Relaxed structures from a DFT study of an O vacancy near the interface of SiO2 on Si0.5Ge0.5(001) strained to Si

They can include metastable forms and reference structures, such as a clean host or a free molecule. Learned potentials proposed many of the starting structures, and made any amorphous part.

A periodic cell (Ge44H6O68Si89), relaxed in HSE06:
207
Lattice="10.8886 0 0 0 10.8886 0 0.5626 0.159 30.5215" pbc="T T T"
O 2.871 8.151 0.145
O 8.368 2.678 0.265
Si 4.42 4.153 0.644
Si 1.702 7.078 0.601
Si 3.94 9.312 0.639
Si 1.344 1.21 0.685
Si 7.284 1.546 0.776
Si 7.53 7.358 0.777
Si 9.175 9.117 0.753
Si 9.451 3.774 0.853
Si 2.812 5.394 1.879
Ge 5.634 8.226 1.95
Si 8.329 5.499 2.013
Ge 0.157 8.234 1.985
Si 2.814 10.866 2.019
Ge 5.731 2.805 2.073
Si 8.286 10.824 2.122
Ge 0.104 2.591 2.166
Ge 4.208 6.771 3.319
Ge 4.216 1.394 3.371
Si 1.533 4.069 3.385
Ge 9.72 6.802 3.447
Si 7.03 4.174 3.491
Si 1.498 9.559 3.455
Si 6.885 9.559 3.49
Ge 9.612 1.268 3.58
Si 2.888 2.777 4.799
Ge 5.56 5.449 4.846
Si 2.885 8.186 4.761
Si 8.31 8.207 4.806
Si 8.325 2.781 4.873
Ge 0.182 5.395 4.854
Ge 0.147 10.819 4.947
Ge 5.537 10.909 4.879
Ge 1.548 1.402 6.24
Si 4.191 4.102 6.249
Ge 1.571 6.826 6.226
Ge 6.975 6.844 6.238
Si 4.157 9.529 6.234
Ge 6.962 1.413 6.262
Si 9.666 4.086 6.273
Si 9.608 9.502 6.29
Si 8.303 5.431 7.634
Si 2.841 10.876 7.641
Ge 0.162 2.767 7.683
Ge 5.584 2.797 7.67
Si 2.873 5.444 7.66
Ge 0.15 8.189 7.653
Ge 5.58 8.238 7.65
Si 8.29 10.889 7.66
Ge 4.175 1.389 9.031
Ge 9.644 6.797 9.049
Ge 9.63 1.38 9.084
Si 1.546 4.112 9.072
Si 6.982 4.126 9.074
Ge 4.201 6.84 9.079
Si 1.507 9.558 9.061
Si 6.948 9.579 9.07
Si 8.297 8.207 10.413
Si 2.886 2.783 10.464
Si 8.302 2.792 10.489
Ge 11.034 5.422 10.47
Ge 5.603 5.453 10.491
Si 2.849 8.246 10.468
Ge 5.551 10.926 10.462
Ge 11.026 10.882 10.496
Si 9.594 9.52 11.833
Ge 1.558 1.406 11.879
Ge 6.906 1.443 11.892
Si 4.212 4.114 11.888
Si 9.655 4.114 11.898
Ge 1.536 6.822 11.869
Ge 6.998 6.861 11.89
Si 4.157 9.618 11.871
Ge 10.958 8.166 13.234
Ge 5.566 8.292 13.217
Si 8.217 10.845 13.184
Ge 11.073 2.797 13.284
Si 2.909 5.461 13.282
Si 8.338 5.465 13.303
Si 2.862 10.936 13.345
Ge 5.549 2.834 13.39
Ge 9.603 1.307 14.495
Si 1.46 9.495 14.584
Si 1.583 4.151 14.697
Si 7.004 4.199 14.746
Ge 4.248 6.909 14.662
Si 6.897 9.591 14.679
Ge 9.634 6.833 14.782
Ge 4.153 1.451 14.855
Si 8.371 2.718 15.949
Si 10.926 10.786 15.857
Si 2.787 8.226 16.025
Ge 11.128 5.474 16.145
Ge 5.807 5.755 16.136
Si 8.24 8.285 16.083
Ge 5.61 10.938 16.193
Si 3.002 3.057 16.26
O 1.06 0.936 16.603
Si 10.063 3.671 17.24
Si 9.421 9.813 17.339
Si 7.318 1.231 17.403
Si 4.215 4.668 17.394
Si 4.002 9.641 17.403
Si 1.814 6.669 17.501
Si 0.775 2.06 17.733
O 2.269 2.707 17.738
Ge 6.968 7.198 17.791
O 8.407 0.103 17.893
O 3.057 5.701 17.958
H 3.1 10.588 18.114
H 9.613 4.063 18.587
O 10.008 9.014 18.641
O 6.823 2.09 18.695
O 5.034 4.056 18.66
O 1.138 7.305 18.854
Si 5.35 8.539 18.92
O 11.164 1.289 19.058
Si 6.339 3.463 19.395
O 7.566 4.531 19.475
O 9.629 6.526 19.579
Si 10.648 7.822 19.554
Si 8.053 6.081 19.697
O 5.98 9.795 19.785
O 4.744 7.506 20.052
Si 10.906 1.143 20.639
O 5.851 3.105 20.874
O 9.323 1.079 21.03
O 0.656 10.604 21.087
O 4.682 0.761 21.27
O 0.68 2.439 21.31
O 7.754 6.376 21.276
Si 5.638 10.356 21.269
O 3.266 2.909 21.506
Si 10.854 9.184 21.526
Si 4.737 2.312 21.72
Si 4.543 7.626 21.659
O 9.295 9.509 21.911
O 7.026 10.811 21.939
O 1.577 4.84 22.02
O 3.041 7.132 22.003
Si 1.81 3.22 22.142
O 4.854 9.171 22.062
Si 8.613 10.966 22.102
O 5.538 6.687 22.505
Si 7.032 6.123 22.704
Si 2.378 5.948 22.888
O 0.708 8.755 22.893
O 7.003 4.555 23.122
O 5.243 2.49 23.245
O 8.873 0.658 23.583
O 1.653 2.675 23.649
O 3.557 5.132 23.63
O 7.735 6.953 23.903
O 1.436 6.583 24.036
Si 6.272 3.442 24.053
Si 0.688 7.991 24.312
H 2.095 3.122 24.374
O 7.345 2.481 24.771
O 10.075 7.704 24.774
Si 8.185 1.115 24.964
O 5.422 4.236 25.182
Si 4.02 5.027 25.166
Si 8.627 7.207 25.226
O 1.417 8.83 25.474
O 7.22 10.794 25.476
O 4.184 6.503 25.779
O 2.828 4.17 25.858
O 9.389 1.433 25.99
O 8.765 5.804 26.035
O 8.002 8.36 26.189
O 5.473 8.812 26.231
H 2.888 10.649 26.381
Si 6.915 9.536 26.453
O 0.797 2.698 26.683
Si 2.138 9.456 26.785
Si 4.555 7.631 26.874
Si 10.191 2.228 27.135
Si 2.076 3.561 27.15
O 3.182 8.335 27.374
O 9.373 3.593 27.489
Si 8.991 5.174 27.507
O 3.143 2.615 27.905
O 5.304 4.163 27.936
O 1.038 9.893 27.904
O 5.377 6.841 28.041
O 6.93 10.153 27.958
O 1.655 4.785 28.102
O 10.203 6.01 28.217
O 10.379 1.164 28.349
O 5.419 1.459 28.266
O 7.61 5.37 28.32
Si 4.608 2.826 28.548
Si 6.028 5.464 28.603
Si 6.178 0.232 29.016
Si 11.079 10.734 29.002
Si 0.605 5.527 29.075
O 9.988 9.755 29.703
O 1.417 6.718 29.806
O 5.104 10.228 29.838
H 7.795 7.271 29.871
O 7.256 0.914 29.998
O 4.486 3.131 30.132
O 10.936 4.464 30.143
O 1.124 0.31 30.233
O 5.778 5.397 30.209
H 2.517 2.347 30.315

A periodic cell (Ge88H12O137Si178, charge +2), relaxed in HSE06:
415
Lattice="10.8886 10.8886 0 -10.8886 10.8886 0 0.5626 0.159 30.5215" pbc="T T T"
O 2.868 8.156 0.143
O -8.025 8.164 0.158
O -2.509 2.661 0.27
O -2.515 13.561 0.277
Si 1.704 7.074 0.593
Si -6.95 9.32 0.644
Si 3.944 9.309 0.63
Si -6.466 15.049 0.625
Si 4.406 15.031 0.64
Si 1.704 17.966 0.605
Si -1.746 9.104 0.747
Si -9.558 12.115 0.726
Si 1.319 12.117 0.716
Si -1.441 3.777 0.849
Si -3.382 7.34 0.776
Si -3.597 12.423 0.781
Si 7.292 12.417 0.771
Si -3.382 18.224 0.788
Si -1.745 19.987 0.766
Si -1.444 14.672 0.858
Si 2.827 5.404 1.877
Ge -5.263 8.222 1.95
Si 2.821 16.29 1.884
Si -2.576 5.487 2.012
Ge 0.135 8.22 1.96
Ge 5.623 8.22 1.955
Si -8.078 10.864 2.029
Si 2.812 10.863 2.007
Ge 5.715 13.662 2.05
Si -2.576 16.376 2.027
Ge 0.136 19.106 1.977
Si -2.593 10.816 2.129
Si 8.29 10.816 2.134
Ge -5.176 13.672 2.051
Ge 0.119 2.635 2.18
Ge 0.122 13.527 2.177
Ge -6.677 6.77 3.321
Ge 4.21 6.77 3.327
Si 1.548 4.086 3.393
Ge -1.175 6.789 3.434
Si -9.401 9.538 3.44
Si 1.49 9.538 3.425
Ge -6.676 12.276 3.373
Ge 4.21 12.268 3.365
Si 1.545 14.972 3.395
Ge -1.176 17.677 3.448
Si -3.877 4.145 3.468
Si 6.88 9.549 3.488
Si -4.005 9.55 3.482
Si -3.878 15.034 3.478
Ge -1.255 12.16 3.563
Ge 9.629 12.16 3.567
Si -8.016 8.169 4.759
Si -2.587 8.188 4.796
Si 2.869 8.174 4.758
Si 2.883 13.649 4.797
Si -8.007 13.652 4.803
Ge -5.33 16.318 4.838
Ge 5.559 16.317 4.831
Si -2.589 19.079 4.806
Si -2.577 2.762 4.861
Ge 0.178 5.396 4.852
Ge 0.152 10.802 4.923
Ge -5.352 10.894 4.87
Ge 5.529 10.894 4.872
Si -2.572 13.647 4.861
Ge 0.18 16.276 4.854
Ge 0.146 21.692 4.931
Ge -3.914 6.813 6.223
Ge 1.565 6.812 6.229
Si -6.734 9.512 6.217
Si 4.148 9.517 6.222
Ge -9.342 12.26 6.231
Ge 1.548 12.26 6.228
Si -6.698 14.976 6.238
Si 4.189 14.975 6.232
Ge -3.917 17.704 6.232
Ge 1.569 17.691 6.225
Si -1.23 4.07 6.252
Si -1.282 9.488 6.262
Ge -3.925 12.271 6.254
Ge 6.955 12.276 6.254
Si -1.226 14.954 6.254
Si -1.284 20.377 6.273
Si -2.59 5.404 7.627
Ge -5.318 8.205 7.627
Ge 0.134 8.179 7.641
Ge 5.563 8.21 7.63
Si -8.045 10.845 7.634
Si -2.596 10.855 7.65
Si 2.838 10.855 7.642
Si -2.585 16.289 7.625
Ge 0.139 19.051 7.634
Ge 0.147 2.738 7.658
Si 2.868 5.417 7.652
Si 8.285 10.862 7.651
Ge 0.151 13.622 7.662
Ge -5.31 13.657 7.651
Ge 5.57 13.663 7.654
Si 2.872 16.302 7.653
Si 1.543 4.066 9.046
Ge -1.242 6.769 9.03
Si -3.938 9.53 9.046
Si 6.936 9.543 9.047
Ge -6.707 12.243 9.015
Ge 4.17 12.258 9.028
Si 1.543 14.958 9.05
Ge -1.247 17.658 9.033
Si 1.504 20.404 9.036
Ge 4.189 6.818 9.063
Si 1.491 9.544 9.052
Ge -1.26 12.236 9.069
Ge 9.622 12.243 9.065
Si -3.909 14.977 9.052
Si 6.968 14.981 9.056
Ge 4.202 17.696 9.063
Ge 0.149 5.382 10.44
Si -2.593 8.16 10.4
Si 2.817 8.212 10.446
Si 8.281 8.165 10.393
Ge -5.329 10.881 10.437
Ge 5.546 10.895 10.445
Si -8.011 13.618 10.444
Ge 0.142 16.266 10.444
Si 2.845 19.091 10.45
Ge 0.13 10.869 10.508
Si -2.6 13.631 10.469
Si 2.872 13.643 10.471
Si 8.286 13.647 10.468
Ge -5.296 16.304 10.457
Ge 5.593 16.306 10.485
Ge 0.131 21.726 10.458
Si 4.209 4.067 11.848
Si -1.295 9.475 11.818
Si 9.578 9.49 11.798
Si -6.717 9.56 11.837
Si 4.118 9.595 11.824
Ge -9.329 12.216 11.846
Ge 1.535 17.656 11.842
Si -1.231 4.068 11.856
Ge -3.871 6.792 11.876
Ge 1.53 6.77 11.851
Ge 6.975 6.82 11.86
Ge -3.976 12.274 11.876
Ge 1.55 12.291 11.913
Ge 6.903 12.295 11.876
Si -1.249 14.96 11.861
Si 4.202 14.963 11.893
Ge 0.17 2.719 13.222
Si 2.902 5.395 13.249
Ge 0.055 8.103 13.218
Ge -5.296 8.239 13.184
Ge 5.509 8.249 13.155
Si -2.662 10.794 13.177
Si 8.213 10.808 13.168
Ge 0.06 19.006 13.18
Si -2.532 5.392 13.291
Si -8.015 10.858 13.309
Si 2.846 10.891 13.341
Ge 0.129 13.682 13.332
Si -2.594 16.27 13.254
Si 2.891 16.318 13.299
Ge -5.351 13.666 13.35
Ge 5.552 13.684 13.389
Ge -1.294 12.127 14.524
Ge 9.623 12.133 14.483
Si 1.471 20.297 14.537
Si 1.571 4.048 14.624
Ge 4.239 6.847 14.613
Si 1.444 9.438 14.556
Si 6.806 9.581 14.597
Ge 4.309 17.722 14.631
Si -3.968 9.519 14.661
Si -3.901 15.011 14.723
Si 7.054 14.998 14.747
Ge -1.332 17.694 14.677
Ge -1.25 6.754 14.776
Ge -6.724 12.26 14.803
Ge 4.138 12.305 14.833
Si 1.558 15.041 14.758
Si 0.046 21.573 15.808
Si 0.053 10.719 15.876
Si 2.776 8.153 15.966
Si 8.109 8.219 15.95
Si -2.56 13.523 15.956
Si 8.394 13.493 15.986
Si 2.855 19.054 15.961
Ge 0.24 5.339 16.093
Ge -5.014 5.697 16.117
Ge 5.791 5.693 16.095
Si -2.627 8.222 16.087
Si 3.004 2.969 16.169
Ge -5.269 10.866 16.154
Ge 5.591 10.898 16.204
Si 2.99 13.892 16.266
Ge 0.047 16.453 16.306
O 1.097 11.766 16.588
O -9.831 11.638 16.665
Si 9.387 9.645 17.177
Si -0.782 3.545 17.261
Si 4.199 4.575 17.317
Si -0.861 14.449 17.25
Si 4.334 15.417 17.349
Si 1.816 6.556 17.386
Si -6.886 9.598 17.377
Si 3.952 9.584 17.357
Si -1.452 9.741 17.369
Si -3.593 12.021 17.424
Si 7.369 11.978 17.448
Si 2.038 17.47 17.469
Si 0.84 1.935 17.732
O 2.32 2.592 17.666
Ge 6.915 7.155 17.747
Si 0.792 12.883 17.718
O 2.271 13.557 17.748
Ge -3.926 7.17 17.804
O 3.055 5.61 17.892
O 8.466 10.817 17.901
O -2.482 10.914 17.908
O 3.195 16.463 17.956
H -7.816 10.536 18.059
H 3.048 10.521 18.076
O -0.858 19.485 18.314
Si -0.35 17.95 18.408
H -1.194 3.935 18.622
H -1.312 14.72 18.627
O 5.122 14.729 18.59
O -5.93 14.782 18.581
O 1.113 7.194 18.705
O -0.893 8.935 18.683
O -4.129 12.836 18.731
O 6.951 12.823 18.787
O 1.225 17.976 18.824
Si 5.321 8.532 18.87
Si -5.532 8.553 18.916
O 0.288 12.112 19.041
O 0.489 1.185 19.147
O -3.278 4.446 19.429
Si -0.238 7.659 19.444
Si -4.636 14.235 19.356
Si 6.422 14.229 19.396
O -3.42 15.31 19.37
O -1.281 17.07 19.381
O -1.268 6.396 19.484
Si -2.902 16.829 19.605
Si -2.842 6.005 19.672
O 5.937 9.834 19.686
O -4.965 9.86 19.752
O 4.763 7.527 20.044
O -6.127 7.54 20.069
Si 0.042 12.137 20.634
Si 0.116 1.446 20.669
O 0.172 8.143 20.929
O -5.107 13.997 20.865
O 5.924 13.978 20.897
O -1.54 12.114 21.026
O 9.438 12.082 21.006
O 0.608 2.877 21.133
Si -5.254 10.436 21.243
Si 5.726 10.366 21.198
O 0.7 10.78 21.229
O 0.734 13.487 21.156
O -3.075 17.151 21.198
O -3.127 6.308 21.252
O -6.278 11.684 21.313
O 4.793 11.661 21.338
O 3.207 2.979 21.541
O 3.328 13.811 21.525
O -9.952 11.158 21.568
Si -6.294 7.69 21.675
Si 4.634 7.669 21.654
O 7.205 10.738 21.738
O -3.856 10.948 21.837
Si -6.215 13.243 21.751
Si 4.797 13.221 21.764
O 1.643 5.112 21.916
Si 0.032 9.448 21.869
O 1.682 15.829 21.893
O 3.063 18.172 22.029
Si 1.775 3.503 22.074
O 3.112 7.361 22.07
O -5.953 9.225 22.076
O 5.07 9.176 22.067
O -1.554 9.722 22.078
Si -2.292 11.16 22.113
Si 8.654 11.202 22.116
Si 1.849 14.204 22.062
O 9.627 9.844 22.292
O 5.59 6.634 22.427
O -5.326 6.71 22.5
Si 0.284 20.938 22.453
Si -3.81 16.953 22.643
Si -3.832 6.132 22.704
Si 2.385 16.939 22.825
Si 2.385 6.175 22.882
O -3.861 15.408 23.125
O -3.879 4.578 23.176
O 0.745 9.197 23.282
O -5.703 13.44 23.271
O 5.278 13.422 23.294
O 1.428 2.933 23.543
O 8.726 11.911 23.54
O 1.075 20.106 23.486
O 3.499 5.284 23.638
O -2.134 11.818 23.567
O 1.572 13.697 23.562
O 3.514 16.159 23.658
O -3.104 17.827 23.814
O -3.118 6.98 23.879
O 1.322 17.558 23.881
O 1.402 6.776 23.995
Si -4.672 14.382 24.097
Si 6.237 14.416 24.141
H 1.882 3.281 24.318
H 2.006 14.1 24.318
Si 0.682 8.133 24.49
Si 0.722 18.863 24.569
O -0.856 18.744 24.657
O -0.829 7.758 24.823
O -3.684 13.426 24.931
Si -2.782 12.086 25.013
Si 8.107 12.127 25.031
O 7.248 13.486 24.99
Si 3.948 5.125 25.172
Si -2.271 7.226 25.238
O -5.517 15.265 25.156
O 5.355 15.252 25.202
Si 3.94 16.01 25.201
Si -2.267 18.133 25.162
O -3.68 10.798 25.45
O 7.215 10.822 25.413
O 2.772 4.2 25.808
O 1.386 8.749 25.78
O 2.752 15.102 25.827
O 4.069 6.572 25.855
O 4.054 17.463 25.876
O 1.355 19.3 25.95
O -2.144 5.814 26.034
O -1.555 12.348 26.025
O 9.383 12.318 25.994
O -2.041 16.76 25.991
O 7.978 8.393 26.106
O -2.916 8.365 26.196
O -5.427 8.821 26.228
O 5.463 8.83 26.209
H -8.13 10.483 26.283
Si -3.986 9.554 26.448
Si 6.896 9.567 26.411
H 2.883 10.675 26.438
O 0.817 2.653 26.654
O 0.792 13.559 26.671
Si 4.56 7.676 26.932
Si -6.291 7.653 26.958
Si 2.179 9.502 26.967
Si 2.161 20.247 27.011
Si -0.679 2.222 27.14
Si 2.081 3.549 27.118
Si -0.71 13.133 27.147
Si 2.06 14.441 27.133
O -1.474 3.598 27.465
Si -1.869 5.177 27.499
O 3.269 8.428 27.548
O -1.485 14.532 27.462
Si -1.858 16.112 27.474
O -7.57 8.396 27.625
O -7.703 13.505 27.826
O 3.17 13.51 27.835
O -3.966 10.172 27.947
O 6.94 10.187 27.908
O 5.346 15.038 27.938
O -5.544 15.06 27.916
O -5.408 6.823 28.032
O 5.425 6.857 28.038
O 1.655 4.741 28.102
O 1.123 9.988 28.091
O 1.646 15.641 28.115
O 1.124 20.818 28.102
O -0.649 6.019 28.178
O -0.649 16.942 28.188
O 5.415 12.346 28.283
O -5.455 12.363 28.28
O -3.248 16.302 28.264
O -3.226 5.327 28.355
O 10.383 12.045 28.35
O -0.534 12.085 28.375
Si -6.267 13.735 28.526
Si 4.607 13.719 28.538
Si 6.081 16.323 28.619
Si -4.824 16.36 28.589
Si -4.705 11.128 29.024
Si 6.191 11.117 29.009
Si 0.619 5.518 29.064
Si 0.13 10.781 29.091
Si 11.035 10.755 29.1
Si 0.612 16.422 29.074
O -0.973 9.749 29.69
O 9.924 9.742 29.707
O 1.45 6.698 29.785
O -5.78 10.235 29.843
O 5.137 10.199 29.825
O 1.448 17.602 29.792
H -3.118 7.256 29.87
H -3.104 18.139 29.88
O -3.613 11.796 29.997
O 7.282 11.79 29.98
O 0.024 4.473 30.128
O 4.423 14.044 30.112
O -6.455 14.065 30.098
O 0.01 15.383 30.136
H 2.503 2.258 30.248
H 2.477 13.141 30.224
O -5.065 16.269 30.194
O 5.797 16.261 30.217
O -9.934 11.232 30.403
O 0.918 11.239 30.418
